Relaxed structures from a DFT study of the reaction C6H13* → C6H12 + H* at a full inhibitor layer of hexanethiol (bound by HexSH → C6H13* + S* + ½ H2; 2.6 per nm²) on bare Mo(110)

They can include metastable forms and reference structures, such as a clean host or a free molecule. Learned potentials proposed many of the starting structures, and made any amorphous part.

A slab (C24H52Mo88S4), relaxed in r2SCAN+rVV10 with the first 44 atoms held:
168
Lattice="12.9631 0 0 -6.1003 11.8623 0 0 0 30" pbc="T T F"
Mo 6.482 0 6
Mo 9.15 0.539 6
Mo 11.819 1.078 6
Mo 1.525 1.618 6
Mo 4.194 2.157 6
Mo 6.863 2.696 6
Mo 9.532 3.235 6
Mo -0.762 3.774 6
Mo 1.906 4.314 6
Mo 4.575 4.853 6
Mo 7.244 5.392 6
Mo -3.05 5.931 6
Mo -0.381 6.47 6
Mo 2.288 7.01 6
Mo 4.957 7.549 6
Mo 7.625 8.088 6
Mo -2.669 8.627 6
Mo 0 9.166 6
Mo 2.669 9.706 6
Mo 5.338 10.245 6
Mo -4.957 10.784 6
Mo -2.288 11.323 6
Mo 0 0 8.223
Mo 2.669 0.539 8.223
Mo 5.338 1.078 8.223
Mo 8.007 1.618 8.223
Mo 10.676 2.157 8.223
Mo 0.381 2.696 8.223
Mo 3.05 3.235 8.223
Mo 5.719 3.774 8.223
Mo 8.388 4.314 8.223
Mo -1.906 4.853 8.223
Mo 0.763 5.392 8.223
Mo 3.431 5.931 8.223
Mo 6.1 6.47 8.223
Mo 8.769 7.01 8.223
Mo -1.525 7.549 8.223
Mo 1.144 8.088 8.223
Mo 3.813 8.627 8.223
Mo 6.482 9.166 8.223
Mo -3.813 9.706 8.223
Mo -1.144 10.245 8.223
Mo 1.525 10.784 8.223
Mo 4.194 11.323 8.223
Mo 11.841 1.093 10.416
Mo 6.904 2.664 10.43
Mo 4.602 4.828 10.428
Mo 2.263 7.019 10.425
Mo 7.591 8.094 10.436
Mo -0.035 9.202 10.402
Mo -2.306 11.329 10.444
Mo 6.467 0.003 10.459
Mo 9.149 0.531 10.48
Mo 1.519 1.631 10.456
Mo 4.201 2.152 10.462
Mo 9.551 3.247 10.459
Mo -0.727 3.765 10.456
Mo 1.918 4.317 10.508
Mo 7.244 5.395 10.463
Mo -3.048 5.935 10.461
Mo -0.385 6.469 10.46
Mo 4.947 7.527 10.469
Mo -2.67 8.624 10.464
Mo 2.665 9.704 10.499
Mo 5.319 10.22 10.489
Mo -4.967 10.784 10.452
Mo 1.049 8.07 12.54
Mo 2.733 0.54 12.589
Mo 5.378 1.114 12.586
Mo 10.668 2.197 12.603
Mo 5.701 3.737 12.589
Mo 8.412 4.265 12.602
Mo -1.826 4.882 12.62
Mo 3.47 5.95 12.624
Mo 6.157 6.458 12.629
Mo 8.748 6.967 12.641
Mo -1.514 7.592 12.608
Mo -3.901 9.688 12.572
Mo 1.517 10.772 12.648
Mo 4.26 11.403 12.611
Mo -6.073 11.828 12.587
Mo 8.024 1.642 12.68
Mo 0.384 2.672 12.693
Mo 3.013 3.221 12.65
Mo 0.821 5.4 12.732
Mo 3.745 8.617 12.722
Mo 6.469 9.131 12.692
Mo -1.161 10.272 12.698
C 9.027 2.759 14.393
S 4.973 5.126 14.378
S -2.665 6.303 14.392
S 2.15 7.016 14.362
C 7.489 10.239 14.383
S 3.147 10.305 14.398
C -1.792 11.85 14.355
C 1.351 3.671 14.482
H -1.391 9.608 14.542
H 3.267 0.371 14.591
H -0.142 2.009 14.599
H 10.143 2.675 14.586
H 5.999 8.572 14.592
H -5.662 11.317 14.644
H 8.827 3.818 14.692
H -4.401 10.066 14.666
H 4.972 0.799 14.755
H 2.408 3.479 14.791
H 1.175 4.716 14.811
H 7.849 0.967 14.914
C 6.597 9.345 15.221
C -1.57 10.58 15.163
C 0.418 2.761 15.262
C 8.33 1.846 15.411
H -0.397 3.351 15.694
H 5.787 9.935 15.658
H -2.502 10.288 15.657
H 0.417 11.15 15.687
H 1.884 1.31 15.835
H 8.207 8.048 15.792
H 0.451 8.729 15.75
H 10.14 0.826 15.89
H 7.505 2.389 15.88
H 6.293 6.627 16.134
C -0.422 10.633 16.163
C 1.109 1.917 16.323
C 7.326 8.503 16.263
H 12.503 0.452 16.365
C 9.322 1.309 16.44
H -1.887 8.27 16.538
H 4.517 8.302 16.574
C 0.035 9.254 16.618
H -0.154 6.499 16.704
C 6.461 7.41 16.881
H 2.184 11.353 16.896
H 9.763 2.165 16.968
H 1.631 2.593 17.008
H 7.691 9.184 17.04
H -0.738 11.246 17.017
C 0.153 1.01 17.084
C -1.054 8.387 17.24
H 4.139 5.962 17.346
H 0.862 9.365 17.327
C 8.751 0.317 17.44
C 5.109 7.892 17.401
H -4.552 11.278 17.419
C -0.532 7.002 17.599
H -0.55 1.623 17.661
H 7.019 6.939 17.698
H 4.509 11.158 17.736
C 0.86 0.029 18.014
H 7.961 0.789 18.037
H -1.315 6.375 18.029
C 4.314 6.772 18.058
H 5.259 8.715 18.111
H -1.462 8.883 18.13
H 0.29 7.062 18.317
H 3.34 7.124 18.406
H 6.984 11.202 18.434
C 3.724 11.605 18.358
H 2.444 1.32 18.77
H 2.767 9.708 18.77
H 10.302 0.555 18.918
H 4.849 6.357 18.916
C 1.629 0.7 19.146
C 3.181 10.558 19.319
H 0.97 1.34 19.737
H -4.036 11.821 19.818
H 2.385 10.971 19.943
H 3.959 10.174 19.982

A slab (C24H52Mo88S4), relaxed in r2SCAN+rVV10 with the first 44 atoms held:
168
Lattice="12.9631 0 0 -6.1003 11.8623 0 0 0 30" pbc="T T F"
Mo 6.482 0 6
Mo 9.15 0.539 6
Mo 11.819 1.078 6
Mo 1.525 1.618 6
Mo 4.194 2.157 6
Mo 6.863 2.696 6
Mo 9.532 3.235 6
Mo -0.762 3.774 6
Mo 1.906 4.314 6
Mo 4.575 4.853 6
Mo 7.244 5.392 6
Mo -3.05 5.931 6
Mo -0.381 6.47 6
Mo 2.288 7.01 6
Mo 4.957 7.549 6
Mo 7.625 8.088 6
Mo -2.669 8.627 6
Mo 0 9.166 6
Mo 2.669 9.706 6
Mo 5.338 10.245 6
Mo -4.957 10.784 6
Mo -2.288 11.323 6
Mo 0 0 8.223
Mo 2.669 0.539 8.223
Mo 5.338 1.078 8.223
Mo 8.007 1.618 8.223
Mo 10.676 2.157 8.223
Mo 0.381 2.696 8.223
Mo 3.05 3.235 8.223
Mo 5.719 3.774 8.223
Mo 8.388 4.314 8.223
Mo -1.906 4.853 8.223
Mo 0.763 5.392 8.223
Mo 3.431 5.931 8.223
Mo 6.1 6.47 8.223
Mo 8.769 7.01 8.223
Mo -1.525 7.549 8.223
Mo 1.144 8.088 8.223
Mo 3.813 8.627 8.223
Mo 6.482 9.166 8.223
Mo -3.813 9.706 8.223
Mo -1.144 10.245 8.223
Mo 1.525 10.784 8.223
Mo 4.194 11.323 8.223
Mo 11.841 1.093 10.416
Mo 6.904 2.663 10.43
Mo 4.602 4.827 10.427
Mo 2.264 7.018 10.424
Mo 7.591 8.094 10.437
Mo -0.035 9.201 10.402
Mo -2.305 11.33 10.444
Mo 6.467 0.003 10.458
Mo 9.149 0.531 10.481
Mo 1.519 1.63 10.457
Mo 4.2 2.152 10.462
Mo 9.551 3.247 10.46
Mo -0.728 3.767 10.456
Mo 1.917 4.316 10.508
Mo 7.243 5.396 10.463
Mo -3.048 5.936 10.46
Mo -0.384 6.469 10.458
Mo 4.947 7.527 10.47
Mo -2.67 8.624 10.464
Mo 2.664 9.705 10.499
Mo 5.319 10.22 10.49
Mo -4.966 10.783 10.453
Mo 1.05 8.069 12.537
Mo 2.734 0.54 12.59
Mo 5.377 1.113 12.585
Mo 10.667 2.198 12.602
Mo 5.701 3.736 12.588
Mo 8.411 4.265 12.601
Mo -1.826 4.882 12.62
Mo 3.47 5.947 12.622
Mo 6.156 6.458 12.63
Mo 8.747 6.967 12.641
Mo -1.516 7.593 12.607
Mo -3.902 9.688 12.572
Mo 1.517 10.772 12.65
Mo 4.261 11.403 12.61
Mo -6.074 11.828 12.589
Mo 8.022 1.642 12.68
Mo 0.384 2.672 12.692
Mo 3.015 3.221 12.653
Mo 0.82 5.402 12.731
Mo 3.742 8.616 12.725
Mo 6.469 9.131 12.694
Mo -1.16 10.272 12.698
C 9.025 2.762 14.391
S 4.969 5.12 14.377
S -2.666 6.304 14.392
S 2.164 7.026 14.36
C 7.49 10.241 14.383
S 3.147 10.309 14.398
C -1.791 11.85 14.356
C 1.351 3.674 14.481
H -1.402 9.605 14.538
H 3.267 0.37 14.591
H -0.147 2.015 14.596
H 10.14 2.677 14.587
H 5.991 8.583 14.594
H -5.657 11.32 14.642
H 8.824 3.821 14.691
H -4.4 10.065 14.666
H 4.972 0.797 14.759
H 2.407 3.48 14.793
H 1.176 4.72 14.808
H 7.845 0.969 14.906
C 6.595 9.353 15.222
C -1.569 10.578 15.162
C 0.414 2.766 15.26
C 8.324 1.849 15.406
H -0.4 3.358 15.69
H 0.428 8.708 15.73
H 5.789 9.948 15.659
H -2.499 10.291 15.662
H 0.426 11.134 15.669
H 1.876 1.312 15.835
H 8.195 8.043 15.791
H 10.133 0.83 15.89
H 7.496 2.391 15.873
H 6.26 6.644 16.127
C -0.413 10.625 16.153
C 1.101 1.919 16.322
C 7.319 8.504 16.262
H 12.496 0.452 16.351
C 9.313 1.312 16.438
H -1.9 8.285 16.575
H 4.511 8.344 16.596
C 0.037 9.242 16.604
H -0.197 6.486 16.697
C 6.443 7.419 16.879
H 2.176 11.354 16.893
H 9.752 2.168 16.967
H 1.62 2.592 17.011
H 7.689 9.181 17.04
H -0.717 11.24 17.009
C 0.138 1.012 17.075
H 4.093 6.003 17.33
C -1.047 8.391 17.256
H 0.882 9.346 17.295
C 8.741 0.319 17.437
C 5.101 7.912 17.413
H -4.564 11.286 17.431
H -0.572 1.626 17.643
C -0.534 7 17.603
H 7.001 6.934 17.688
H 4.5 11.166 17.737
C 0.836 0.034 18.015
H 7.949 0.791 18.032
H -1.31 6.388 18.066
C 4.293 6.794 18.057
H 5.268 8.722 18.135
H -1.424 8.894 18.155
H 0.315 7.052 18.29
H 3.331 7.156 18.426
H 6.955 11.203 18.423
C 3.713 11.611 18.357
H 2.4 1.333 18.798
H 2.76 9.712 18.768
H 10.288 0.562 18.918
H 4.832 6.35 18.898
C 1.582 0.708 19.16
C 3.172 10.562 19.318
H 0.91 1.344 19.741
H -4.089 11.831 19.839
H 2.374 10.973 19.942
H 3.951 10.18 19.98

A slab (C18H40Mo88S4), relaxed in r2SCAN+rVV10 with the first 44 atoms held:
150
Lattice="12.9631 0 0 -6.1003 11.8623 0 0 0 30" pbc="T T F"
Mo 6.482 0 6
Mo 9.15 0.539 6
Mo 11.819 1.078 6
Mo 1.525 1.618 6
Mo 4.194 2.157 6
Mo 6.863 2.696 6
Mo 9.532 3.235 6
Mo -0.762 3.774 6
Mo 1.906 4.314 6
Mo 4.575 4.853 6
Mo 7.244 5.392 6
Mo -3.05 5.931 6
Mo -0.381 6.47 6
Mo 2.288 7.01 6
Mo 4.957 7.549 6
Mo 7.625 8.088 6
Mo -2.669 8.627 6
Mo 0 9.166 6
Mo 2.669 9.706 6
Mo 5.338 10.245 6
Mo -4.957 10.784 6
Mo -2.288 11.323 6
Mo 0 0 8.223
Mo 2.669 0.539 8.223
Mo 5.338 1.078 8.223
Mo 8.007 1.618 8.223
Mo 10.676 2.157 8.223
Mo 0.381 2.696 8.223
Mo 3.05 3.235 8.223
Mo 5.719 3.774 8.223
Mo 8.388 4.314 8.223
Mo -1.906 4.853 8.223
Mo 0.763 5.392 8.223
Mo 3.431 5.931 8.223
Mo 6.1 6.47 8.223
Mo 8.769 7.01 8.223
Mo -1.525 7.549 8.223
Mo 1.144 8.088 8.223
Mo 3.813 8.627 8.223
Mo 6.482 9.166 8.223
Mo -3.813 9.706 8.223
Mo -1.144 10.245 8.223
Mo 1.525 10.784 8.223
Mo 4.194 11.323 8.223
Mo 6.459 0.006 10.45
Mo 11.826 1.075 10.427
Mo 1.518 1.625 10.444
Mo 6.9 2.669 10.427
Mo -0.746 3.756 10.427
Mo 4.606 4.844 10.436
Mo 2.258 7.022 10.45
Mo 7.598 8.097 10.436
Mo -0.018 9.196 10.424
Mo -2.301 11.332 10.448
Mo 9.151 0.534 10.485
Mo 4.19 2.164 10.472
Mo 9.542 3.236 10.466
Mo 1.932 4.325 10.482
Mo 7.246 5.393 10.462
Mo 9.908 5.936 10.461
Mo -0.381 6.477 10.471
Mo 4.958 7.515 10.458
Mo -2.663 8.629 10.468
Mo 2.659 9.705 10.477
Mo 5.328 10.232 10.478
Mo -4.965 10.779 10.463
Mo 2.729 0.572 12.602
Mo 5.391 1.12 12.585
Mo 0.394 2.69 12.581
Mo 3.027 3.222 12.61
Mo 5.717 3.741 12.595
Mo 8.414 4.254 12.605
Mo -1.825 4.868 12.63
Mo 0.733 5.341 12.645
Mo 6.136 6.453 12.624
Mo 8.751 6.964 12.63
Mo -1.52 7.608 12.613
Mo 3.811 8.622 12.602
Mo -3.905 9.706 12.578
Mo 1.499 10.752 12.617
Mo 4.209 11.339 12.629
Mo 6.865 11.834 12.636
Mo 8.033 1.633 12.698
Mo 10.674 2.164 12.654
Mo 3.398 5.977 12.701
Mo 1.083 8.065 12.654
Mo 6.482 9.139 12.695
Mo -1.173 10.281 12.712
H -0.697 1.534 13.693
C 4.294 0.022 14.36
C 9.016 2.754 14.409
S 4.93 5.105 14.382
S -2.666 6.305 14.382
S 1.754 6.564 14.44
S 3.059 10.093 14.375
C 7.478 10.235 14.401
H -1.432 9.632 14.548
H 3.267 0.436 14.613
H 10.125 2.71 14.628
H 6.063 8.503 14.583
H 4.982 0.817 14.747
H 8.769 3.802 14.714
H -4.411 10.062 14.676
H -5.677 11.302 14.691
H 7.843 0.928 14.838
C 6.595 9.313 15.221
C -1.596 10.611 15.166
C 8.323 1.792 15.378
H 5.748 9.871 15.626
H -2.529 10.331 15.662
H 0.41 11.124 15.675
H 10.13 0.736 15.81
H 0.359 8.695 15.808
H 7.491 2.3 15.874
H 8.257 8.119 15.864
H 6.416 6.589 16.141
C -0.446 10.648 16.163
C 7.333 8.522 16.296
C 9.319 1.209 16.379
H 4.527 8.144 16.515
H -1.983 8.323 16.588
C -0.041 9.265 16.656
H 2.209 11.228 16.806
H 9.771 2.047 16.926
H -0.303 6.517 16.921
C 6.513 7.382 16.891
H -0.74 11.291 17.003
H 7.627 9.233 17.079
H 4.263 5.804 17.34
C -1.165 8.463 17.303
C 8.747 0.201 17.361
C 5.121 7.788 17.365
H 0.785 9.367 17.367
H 7.071 6.946 17.727
H 4.527 11.095 17.705
C -0.688 7.093 17.766
H 7.935 0.656 17.941
C 4.377 6.64 18.033
H 5.204 8.635 18.058
H -1.582 9.027 18.147
H -1.497 6.52 18.223
C 3.709 11.513 18.305
H 3.378 6.944 18.353
H 0.117 7.186 18.5
H 2.798 9.583 18.672
H 10.244 0.472 18.886
H 4.918 6.278 18.912
C 3.166 10.442 19.24
H 2.335 10.826 19.837
H 3.931 10.079 19.928

A molecule (C6H12), relaxed in r2SCAN+rVV10:
18
C6H12
C 0.516 -0.269 2.541
C 0.546 -0.293 1.02
C -0.127 0.926 0.403
C -0.096 0.931 -1.13
C -0.886 -0.184 -1.732
C -0.406 -1.118 -2.544
H 1.004 -1.147 2.967
H -0.512 -0.248 2.911
H 1.023 0.616 2.931
H 0.06 -1.201 0.651
H 1.583 -0.343 0.669
H -1.168 0.976 0.743
H 0.36 1.834 0.772
H 0.94 0.877 -1.48
H -0.502 1.886 -1.482
H -1.941 -0.215 -1.459
H -1.036 -1.901 -2.946
H 0.639 -1.126 -2.835
